Relaxed structures from a DFT study of one Ag atom on free-standing pristine monolayer GaS

They can include metastable forms and reference structures, such as a clean host or a free molecule. Learned potentials proposed many of the starting structures, and made any amorphous part.

A slab (1 Ag, 32 Ga and 32 S atoms, net moment 1 μB), relaxed in r2SCAN+rVV10:
65
Lattice="14.3082 0 0 -7.1541 12.3913 0 0 0 19" pbc="T T F"
S 1.793 1.03 6.172
S 5.366 1.03 6.179
S 8.939 1.03 6.179
S 12.513 1.03 6.172
S -0.001 4.137 6.172
S 3.578 4.132 6.168
S 7.153 4.13 6.181
S 10.727 4.132 6.168
S -1.788 7.232 6.179
S 1.786 7.232 6.179
S 5.364 7.229 6.181
S 8.942 7.229 6.181
S -3.575 10.326 6.179
S -0.001 10.326 6.183
S 3.572 10.326 6.179
S 7.153 10.323 6.168
Ga -0.001 2.065 7.22
Ga 3.579 2.069 7.247
Ga 10.726 2.07 7.246
Ga -1.795 5.164 7.247
Ga 1.792 5.164 7.247
Ga -5.368 11.354 7.247
Ga 5.366 11.353 7.246
Ga 7.153 2.065 7.254
Ga 5.362 5.162 7.251
Ga 8.943 5.162 7.251
Ga -3.578 8.261 7.254
Ga -0.001 8.261 7.255
Ga 3.575 8.261 7.254
Ga 7.153 8.263 7.251
Ga -1.79 11.359 7.255
Ga 1.787 11.359 7.254
Ga -0.001 2.066 9.654
Ga 3.583 2.065 9.686
Ga 7.153 2.066 9.692
Ga 10.722 2.065 9.686
Ga -1.793 5.169 9.686
Ga 1.79 5.17 9.686
Ga 5.363 5.163 9.691
Ga 8.942 5.163 9.691
Ga -3.579 8.261 9.693
Ga -0.001 8.259 9.693
Ga 3.576 8.261 9.692
Ga 7.153 8.262 9.691
Ga -5.363 11.354 9.686
Ga -1.792 11.36 9.692
Ga 1.789 11.36 9.692
Ga 5.36 11.353 9.686
S 1.776 1.039 10.77
S 5.364 1.034 10.766
S 8.942 1.034 10.766
S 12.529 1.039 10.769
S -0.002 4.118 10.77
S 3.574 4.13 10.763
S 7.153 4.131 10.764
S 10.731 4.13 10.764
S -1.791 7.227 10.766
S 1.788 7.228 10.766
S 5.364 7.228 10.764
S 8.941 7.228 10.764
S -3.58 10.326 10.766
S -0.001 10.326 10.764
S 3.577 10.326 10.766
S 7.153 10.328 10.764
Ag -0.015 2.056 12.832

A slab (1 Ag, 32 Ga and 32 S atoms, net moment 1 μB), relaxed in r2SCAN+rVV10:
65
Lattice="14.3082 0 0 -7.1541 12.3913 0 0 0 19" pbc="T T F"
S 12.518 1.049 6.236
S 1.784 1.059 6.216
S 5.364 1.051 6.222
S 8.944 1.059 6.216
S 3.569 4.149 6.218
S 7.159 4.149 6.218
S -0.003 4.15 6.232
S 10.731 4.15 6.232
S -1.79 7.246 6.232
S 1.79 7.249 6.237
S 5.364 7.249 6.24
S 8.938 7.249 6.237
S -3.575 10.339 6.217
S -0.006 10.339 6.217
S 3.575 10.345 6.241
S 7.153 10.345 6.241
Ga 0.001 2.085 7.303
Ga 3.574 2.085 7.294
Ga 7.154 2.085 7.294
Ga 10.727 2.084 7.303
Ga -1.79 5.182 7.307
Ga 1.788 5.18 7.303
Ga 5.364 5.171 7.297
Ga 8.94 5.18 7.303
Ga -3.578 8.282 7.303
Ga -0.003 8.282 7.303
Ga 3.577 8.281 7.311
Ga 7.151 8.281 7.311
Ga -5.355 11.385 7.296
Ga -1.79 11.375 7.294
Ga 1.774 11.385 7.296
Ga 5.364 11.377 7.31
Ga 0.002 2.083 9.742
Ga 3.574 2.083 9.732
Ga 7.154 2.083 9.732
Ga 10.726 2.083 9.742
Ga -1.79 5.182 9.745
Ga 1.79 5.179 9.742
Ga 5.364 5.172 9.737
Ga 8.938 5.179 9.742
Ga -3.578 8.284 9.742
Ga -0.003 8.284 9.742
Ga -5.357 11.383 9.737
Ga -1.79 11.376 9.732
Ga 1.777 11.383 9.737
Ga 3.573 8.278 9.751
Ga 7.155 8.278 9.751
Ga 5.364 11.381 9.75
S 1.791 1.052 10.813
S 5.364 1.051 10.804
S 8.937 1.052 10.813
S 12.518 1.052 10.82
S 0 4.148 10.816
S 3.577 4.144 10.812
S 7.151 4.144 10.812
S 10.728 4.148 10.816
S -1.79 7.249 10.816
S 1.786 7.246 10.819
S 8.942 7.246 10.82
S 5.364 7.256 10.847
S -3.575 10.349 10.813
S -0.005 10.348 10.812
S 3.584 10.34 10.845
S 7.144 10.34 10.845
Ag 5.364 9.322 12.784

A slab (1 Ag, 32 Ga and 32 S atoms, net moment 1 μB), relaxed in r2SCAN+rVV10:
65
Lattice="14.3082 0 0 -7.1541 12.3913 0 0 0 19" pbc="T T F"
S 1.815 1.049 6.24
S 5.396 1.044 6.216
S 8.965 1.044 6.217
S 12.546 1.049 6.24
S 0.026 4.143 6.236
S 7.18 4.147 6.222
S 3.6 4.153 6.216
S 10.76 4.153 6.217
S -1.762 7.245 6.231
S 1.813 7.245 6.232
S 5.385 7.244 6.217
S 8.975 7.244 6.217
S -3.554 10.344 6.236
S 0.026 10.341 6.232
S 3.606 10.344 6.236
S 7.18 10.342 6.24
Ga 0.026 2.08 7.31
Ga 3.615 2.088 7.295
Ga 7.18 2.079 7.293
Ga 10.746 2.088 7.296
Ga -1.765 5.179 7.302
Ga 1.817 5.179 7.302
Ga 5.39 5.18 7.293
Ga 8.97 5.18 7.293
Ga -3.553 8.275 7.302
Ga 0.026 8.277 7.306
Ga 3.605 8.275 7.302
Ga 7.18 8.264 7.296
Ga -5.341 11.376 7.31
Ga -1.762 11.377 7.302
Ga 1.813 11.377 7.302
Ga 5.393 11.376 7.31
Ga 3.612 2.087 9.736
Ga 7.18 2.08 9.732
Ga 10.748 2.086 9.736
Ga -1.766 5.178 9.741
Ga 1.818 5.178 9.741
Ga 5.391 5.179 9.732
Ga 8.969 5.18 9.732
Ga -3.554 8.274 9.741
Ga 0.026 8.277 9.744
Ga 3.606 8.274 9.741
Ga 7.18 8.267 9.736
Ga -1.762 11.379 9.741
Ga 1.814 11.379 9.741
Ga 0.025 2.084 9.75
Ga -5.337 11.373 9.75
Ga 5.389 11.373 9.75
S 1.806 1.044 10.845
S 12.554 1.044 10.845
S 5.395 1.052 10.812
S 8.965 1.052 10.812
S 0.026 4.148 10.819
S 3.607 4.148 10.812
S 7.18 4.147 10.803
S 10.752 4.148 10.812
S -1.765 7.243 10.815
S 1.816 7.243 10.815
S 5.393 7.239 10.812
S 8.967 7.24 10.812
S -3.55 10.342 10.819
S 0.026 10.344 10.815
S 3.602 10.342 10.819
S 7.18 10.352 10.845
Ag 0.029 0.018 12.784

A slab (1 Ag, 32 Ga and 32 S atoms, net moment 1 μB), relaxed in r2SCAN+rVV10:
65
Lattice="14.3082 0 0 -7.1541 12.3913 0 0 0 19" pbc="T T F"
S 7.154 10.329 6.311
S 1.789 1.073 7.146
S 12.517 1.073 7.143
S 5.33 7.207 7.141
S 8.976 7.207 7.14
S -3.544 10.307 7.146
S 3.54 10.307 7.143
S 5.365 1.033 7.206
S 8.94 1.033 7.206
S -0.002 4.124 7.221
S 3.584 4.126 7.234
S 7.152 4.129 7.207
S 10.721 4.126 7.235
S -1.796 7.232 7.222
S 1.793 7.232 7.223
S -0.001 10.336 7.233
Ga 7.153 8.456 7.839
Ga -5.535 11.262 7.846
Ga 5.533 11.262 7.842
Ga -0.002 2.041 8.278
Ga 3.573 2.045 8.284
Ga 10.734 2.044 8.283
Ga 7.153 2.065 8.282
Ga -1.788 5.165 8.286
Ga 1.785 5.164 8.285
Ga 5.38 5.179 8.283
Ga 8.924 5.179 8.283
Ga -3.601 8.272 8.279
Ga -0.002 8.259 8.285
Ga 3.599 8.274 8.278
Ga -1.81 11.366 8.283
Ga 1.808 11.366 8.283
Ag 7.151 10.323 9.501
Ga -0.002 2.041 10.724
Ga 3.572 2.045 10.72
Ga 10.734 2.044 10.719
Ga 7.152 2.065 10.72
Ga -1.787 5.165 10.716
Ga 1.784 5.164 10.715
Ga 5.38 5.179 10.72
Ga 8.924 5.179 10.719
Ga -3.601 8.272 10.724
Ga -0.001 8.259 10.716
Ga 3.599 8.274 10.724
Ga -1.809 11.365 10.719
Ga 1.808 11.366 10.72
Ga 7.154 8.456 11.161
Ga -5.535 11.262 11.155
Ga 5.533 11.263 11.159
S 5.365 1.033 11.797
S 8.94 1.034 11.796
S -0.002 4.124 11.781
S 3.584 4.127 11.769
S 7.152 4.129 11.795
S 10.721 4.126 11.767
S -1.795 7.232 11.781
S 1.793 7.232 11.779
S -0.001 10.336 11.769
S 1.789 1.073 11.856
S 12.517 1.074 11.86
S 5.33 7.208 11.861
S 8.976 7.207 11.862
S -3.543 10.307 11.856
S 3.541 10.307 11.859
S 7.154 10.329 12.689

A slab (1 Ag, 32 Ga and 32 S atoms, net moment 1 μB), relaxed in r2SCAN+rVV10:
65
Lattice="14.3082 0 0 -7.1541 12.3913 0 0 0 19" pbc="T T F"
S 1.829 1.057 7.134
S 12.475 1.057 7.134
S -0.002 4.206 7.121
S -3.512 10.288 7.122
S 3.51 10.289 7.123
S 7.152 10.277 7.134
S 5.37 1.029 7.215
S 8.934 1.029 7.215
S 3.576 4.137 7.214
S 7.152 4.13 7.197
S 10.729 4.137 7.214
S -1.788 7.23 7.207
S 1.785 7.23 7.208
S 5.358 7.224 7.214
S 8.947 7.225 7.213
S -0.001 10.324 7.209
Ga -0.002 2.164 8.188
Ga -5.281 11.308 8.187
Ga 5.278 11.309 8.189
Ga 3.573 2.064 8.275
Ga 7.152 2.07 8.282
Ga 10.731 2.064 8.275
Ga -1.787 5.168 8.275
Ga 1.783 5.168 8.275
Ga 5.368 5.161 8.282
Ga 8.936 5.161 8.281
Ga -3.572 8.261 8.275
Ga -0.002 8.261 8.281
Ga 3.569 8.261 8.276
Ga 7.152 8.263 8.274
Ga -1.787 11.353 8.278
Ga 1.784 11.353 8.278
Ag 0 0 9.504
Ga 3.573 2.064 10.719
Ga 7.153 2.071 10.716
Ga 10.732 2.065 10.719
Ga -1.787 5.17 10.719
Ga 1.784 5.17 10.719
Ga 5.368 5.161 10.715
Ga 8.937 5.161 10.714
Ga -3.571 8.261 10.719
Ga -0.001 8.261 10.717
Ga 3.569 8.261 10.72
Ga 7.153 8.264 10.717
Ga -1.786 11.353 10.721
Ga 1.784 11.353 10.722
Ga -0.002 2.177 10.8
Ga -5.27 11.303 10.801
Ga 5.268 11.304 10.801
S 5.369 1.03 11.782
S 8.936 1.031 11.782
S 3.575 4.137 11.781
S 7.153 4.131 11.8
S 10.73 4.137 11.78
S -1.788 7.23 11.788
S 1.786 7.229 11.788
S 5.359 7.226 11.781
S 8.946 7.226 11.78
S -0.001 10.324 11.79
S 1.825 1.055 11.851
S 12.48 1.055 11.851
S -0.002 4.212 11.877
S -3.508 10.285 11.878
S 3.506 10.286 11.879
S 7.153 10.283 11.85

A slab (1 Ag, 32 Ga and 32 S atoms, net moment 1 μB), relaxed in r2SCAN+rVV10:
65
Lattice="14.3082 0 0 -7.1541 12.3913 0 0 0 19" pbc="T T F"
S 7.266 10.272 6.94
S 12.519 1.128 6.993
S 3.5 10.292 6.992
S 5.37 1.033 7.135
S 3.596 4.128 7.142
S 7.162 4.139 7.135
S 10.744 4.144 7.12
S -1.765 7.222 7.145
S 0.002 10.32 7.119
S 1.804 1.01 7.179
S 8.944 1.041 7.166
S 0.022 4.125 7.161
S 1.812 7.224 7.16
S 5.4 7.24 7.179
S 8.968 7.226 7.187
S -3.555 10.318 7.186
Ga 5.321 11.392 7.807
Ga -0.004 2.045 8.209
Ga 3.596 2.067 8.229
Ga 7.144 2.079 8.218
Ga 10.742 2.07 8.216
Ga 8.963 5.142 8.218
Ga -1.781 5.157 8.218
Ga 1.813 5.157 8.227
Ga 5.38 5.158 8.229
Ga -3.538 8.246 8.244
Ga 0.016 8.269 8.216
Ga 3.599 8.287 8.209
Ga -1.754 11.364 8.218
Ga 1.795 11.359 8.215
Ga 7.186 8.268 8.253
Ga -5.348 11.339 8.252
Ag 6.628 10.622 9.753
Ga 4.563 11.83 10.317
Ga 8.97 5.129 10.649
Ga -1.741 11.364 10.65
Ga -0.033 2.018 10.653
Ga 3.584 2.066 10.666
Ga 7.131 2.086 10.654
Ga 10.724 2.118 10.662
Ga -1.771 5.15 10.658
Ga 1.812 5.157 10.658
Ga 5.375 5.168 10.665
Ga -3.517 8.234 10.679
Ga 0.026 8.262 10.656
Ga 3.609 8.325 10.653
Ga 1.745 11.349 10.662
Ga 7.241 8.24 10.821
Ga -5.302 11.304 10.815
S 1.79 1.036 11.732
S 5.367 1.031 11.737
S 8.92 1.052 11.699
S 0.021 4.105 11.703
S 3.593 4.128 11.742
S 7.161 4.141 11.737
S -1.734 7.204 11.744
S 1.828 7.233 11.703
S 5.369 7.235 11.734
S 12.483 1.081 11.779
S 10.745 4.154 11.761
S 9.029 7.152 11.752
S -3.465 10.301 11.751
S -0.009 10.312 11.759
S 3.522 10.345 11.779
S 7.4 10.191 12.06

A slab (1 Ag, 32 Ga and 32 S atoms, net moment 1 μB), relaxed in r2SCAN+rVV10:
65
Lattice="14.3082 0 0 -7.1541 12.3913 0 0 0 19" pbc="T T F"
S 7.405 10.189 6.944
S 12.483 1.082 7.225
S 10.746 4.154 7.245
S -0.006 10.313 7.245
S 3.522 10.343 7.225
S 1.791 1.037 7.27
S 5.367 1.031 7.268
S 8.921 1.053 7.306
S 0.023 4.105 7.302
S 3.593 4.128 7.263
S 7.163 4.14 7.268
S -1.733 7.204 7.261
S 1.828 7.232 7.301
S 5.37 7.234 7.27
S 9.029 7.152 7.25
S -3.461 10.3 7.251
Ga 7.242 8.239 8.187
Ga -5.297 11.305 8.186
Ga -0.033 2.017 8.35
Ga 3.584 2.066 8.339
Ga 10.724 2.118 8.344
Ga -1.77 5.15 8.347
Ga 1.813 5.157 8.348
Ga 5.375 5.168 8.339
Ga -3.518 8.234 8.324
Ga 0.027 8.263 8.347
Ga 1.746 11.35 8.344
Ga 7.131 2.086 8.352
Ga 8.97 5.13 8.355
Ga 3.609 8.324 8.35
Ga -1.74 11.362 8.355
Ga 4.562 11.829 8.685
Ag 6.634 10.636 9.249
Ga 7.187 8.264 10.75
Ga -5.345 11.341 10.749
Ga -0.006 2.044 10.794
Ga 3.594 2.067 10.776
Ga 7.142 2.079 10.787
Ga 10.74 2.072 10.789
Ga 8.962 5.143 10.786
Ga -1.782 5.157 10.787
Ga 1.813 5.157 10.778
Ga 5.378 5.159 10.776
Ga -3.539 8.246 10.759
Ga 0.015 8.269 10.787
Ga 3.598 8.287 10.794
Ga -1.755 11.363 10.786
Ga 1.793 11.359 10.79
Ga 5.318 11.393 11.193
S 1.801 1.01 11.825
S 8.943 1.04 11.839
S 0.021 4.123 11.843
S 1.811 7.225 11.844
S 5.398 7.24 11.825
S 8.967 7.226 11.819
S -3.556 10.317 11.819
S 5.368 1.033 11.869
S 3.595 4.127 11.863
S 7.162 4.139 11.869
S 10.743 4.144 11.885
S -1.766 7.223 11.859
S 0 10.32 11.886
S 12.517 1.127 12.011
S 3.5 10.292 12.01
S 7.265 10.27 12.056

A slab (1 Ag, 32 Ga and 32 S atoms, net moment 1 μB), relaxed in r2SCAN+rVV10:
65
Lattice="14.3082 0 0 -7.1541 12.3913 0 0 0 19" pbc="T T F"
S 3.499 10.285 6.463
S 7.27 10.285 6.464
S 12.538 1.025 6.638
S 3.592 4.116 6.638
S 7.177 4.116 6.637
S -1.77 7.215 6.644
S 1.777 7.2 6.609
S 5.384 7.212 6.596
S 8.991 7.2 6.608
S -3.542 10.333 6.642
S 0.003 10.334 6.643
S 5.384 1.044 6.679
S 1.765 1.063 6.735
S 9.003 1.063 6.735
S 0 4.079 6.759
S 10.769 4.079 6.758
Ga 5.384 11.225 7.437
Ga 3.579 8.266 7.622
Ga 7.19 8.265 7.622
Ga 1.816 5.157 7.724
Ga 5.384 5.152 7.696
Ga 8.953 5.156 7.723
Ga -3.554 8.257 7.705
Ga 0.014 8.257 7.706
Ga -5.354 11.345 7.686
Ga 1.815 11.345 7.687
Ga -1.77 11.365 7.735
Ga 3.592 2.076 7.756
Ga 7.176 2.076 7.755
Ga -1.77 5.178 7.783
Ga -0.054 2.012 7.871
Ga 10.821 2.012 7.871
Ga 5.383 11.391 9.833
Ga 5.384 5.148 10.137
Ga 1.833 5.209 10.149
Ga 8.936 5.208 10.149
Ga -3.562 8.282 10.147
Ga 0.022 8.282 10.147
Ga 3.603 8.257 10.062
Ga 7.165 8.253 10.063
Ga -5.34 11.386 10.127
Ga 1.803 11.385 10.128
Ga 3.587 2.087 10.194
Ga 7.181 2.087 10.193
Ga -1.769 5.218 10.212
Ga -1.77 11.381 10.171
Ga -0.079 2.069 10.351
Ga 10.846 2.068 10.351
S 3.638 10.335 11.106
S 7.133 10.333 11.102
S 0.07 4.238 11.248
S 3.601 4.156 11.249
S 7.168 4.156 11.248
S 10.699 4.237 11.247
S 5.384 7.245 11.155
S 1.836 7.278 11.206
S 8.934 7.277 11.207
S -3.571 10.347 11.223
S 0.032 10.347 11.222
S 1.801 1.02 11.263
S 5.384 1.048 11.257
S 8.966 1.02 11.263
S -1.77 7.293 11.255
S 12.538 1.644 11.875
Ag 5.403 11.713 12.537

A slab (1 Ag, 32 Ga and 32 S atoms, net moment 1 μB), relaxed in r2SCAN+rVV10:
65
Lattice="14.3082 0 0 -7.1541 12.3913 0 0 0 19" pbc="T T F"
S 12.545 1.145 6.952
S 3.527 10.264 6.988
S 7.256 10.264 6.987
S 5.391 1.04 7.137
S 3.598 4.123 7.132
S 7.185 4.123 7.132
S -1.762 7.241 7.142
S 1.802 7.221 7.113
S 8.981 7.222 7.114
S 1.795 1.045 7.173
S 8.988 1.045 7.173
S 0.022 4.144 7.18
S 10.761 4.145 7.178
S 5.392 7.214 7.161
S -3.553 10.338 7.157
S 0.028 10.338 7.156
Ga 5.392 11.281 7.807
Ga 3.607 2.068 8.224
Ga 7.176 2.068 8.224
Ga 5.392 5.136 8.213
Ga -1.763 5.193 8.241
Ga 1.828 5.18 8.214
Ga 8.955 5.18 8.214
Ga -3.56 8.26 8.213
Ga 0.035 8.26 8.213
Ga 3.598 8.254 8.209
Ga 7.185 8.255 8.211
Ga -5.368 11.355 8.205
Ga -1.763 11.373 8.222
Ga 1.842 11.355 8.206
Ga 0.017 2.084 8.251
Ga 10.766 2.085 8.25
Ag 12.544 0.415 9.746
Ga 5.392 10.415 10.313
Ga 5.392 5.123 10.649
Ga 1.836 5.194 10.645
Ga 8.948 5.194 10.646
Ga -5.405 11.345 10.649
Ga 1.879 11.346 10.65
Ga 3.6 2.061 10.661
Ga 7.183 2.061 10.661
Ga -1.763 5.218 10.676
Ga 3.568 8.218 10.655
Ga 7.217 8.218 10.657
Ga -3.56 8.274 10.653
Ga 0.036 8.273 10.653
Ga -1.763 11.374 10.652
Ga 0.009 2.144 10.81
Ga 10.774 2.144 10.81
S 1.812 1.023 11.73
S 5.392 1.038 11.737
S 8.971 1.023 11.731
S 3.596 4.122 11.732
S 7.187 4.123 11.732
S 0.055 4.234 11.75
S 5.392 7.189 11.694
S -1.762 7.279 11.739
S -3.569 10.349 11.698
S 0.043 10.349 11.698
S 10.728 4.234 11.751
S 1.794 7.219 11.755
S 8.991 7.219 11.756
S 3.585 10.26 11.773
S 7.198 10.26 11.774
S 12.546 1.307 12.048

A slab (32 Ga and 32 S atoms), relaxed in r2SCAN+rVV10:
64
Lattice="14.3082 0 0 -7.1541 12.3913 0 0 0 19" pbc="T T F"
S 1.787 1.033 7.21
S 5.364 1.033 7.208
S 8.941 1.033 7.208
S 12.518 1.033 7.21
S -0.002 4.131 7.211
S 3.575 4.131 7.208
S 7.153 4.131 7.21
S 10.73 4.131 7.208
S -1.79 7.229 7.211
S 1.787 7.229 7.211
S 5.364 7.229 7.208
S 8.941 7.229 7.208
S -3.578 10.326 7.211
S -0.002 10.326 7.211
S 3.575 10.326 7.211
S 7.152 10.327 7.21
Ga -0.002 2.066 8.283
Ga 3.577 2.066 8.28
Ga 7.153 2.065 8.281
Ga 10.728 2.067 8.28
Ga -1.791 5.163 8.283
Ga 1.787 5.163 8.283
Ga 5.363 5.164 8.281
Ga 8.942 5.164 8.281
Ga -3.579 8.261 8.283
Ga -0.002 8.261 8.284
Ga 3.576 8.261 8.283
Ga 7.152 8.26 8.281
Ga -5.367 11.359 8.282
Ga -1.79 11.36 8.283
Ga 1.787 11.36 8.283
Ga 5.364 11.359 8.283
Ga -0.002 2.065 10.719
Ga 3.578 2.066 10.716
Ga 7.153 2.065 10.717
Ga 10.728 2.066 10.716
Ga -1.79 5.164 10.719
Ga 1.787 5.163 10.719
Ga 5.364 5.163 10.717
Ga 8.942 5.163 10.717
Ga -3.579 8.261 10.719
Ga -0.002 8.261 10.72
Ga 3.575 8.261 10.719
Ga 7.153 8.259 10.717
Ga -5.367 11.359 10.719
Ga -1.79 11.359 10.719
Ga 1.787 11.359 10.719
Ga 5.364 11.359 10.719
S 1.788 1.033 11.79
S 5.364 1.034 11.791
S 8.941 1.034 11.791
S 12.517 1.033 11.79
S -0.002 4.131 11.791
S 3.576 4.13 11.791
S 7.153 4.131 11.788
S 10.729 4.13 11.791
S -1.79 7.228 11.792
S 1.787 7.228 11.792
S 5.365 7.228 11.791
S 8.941 7.228 11.791
S -3.578 10.326 11.791
S -0.002 10.327 11.792
S 3.575 10.326 11.791
S 7.153 10.325 11.79
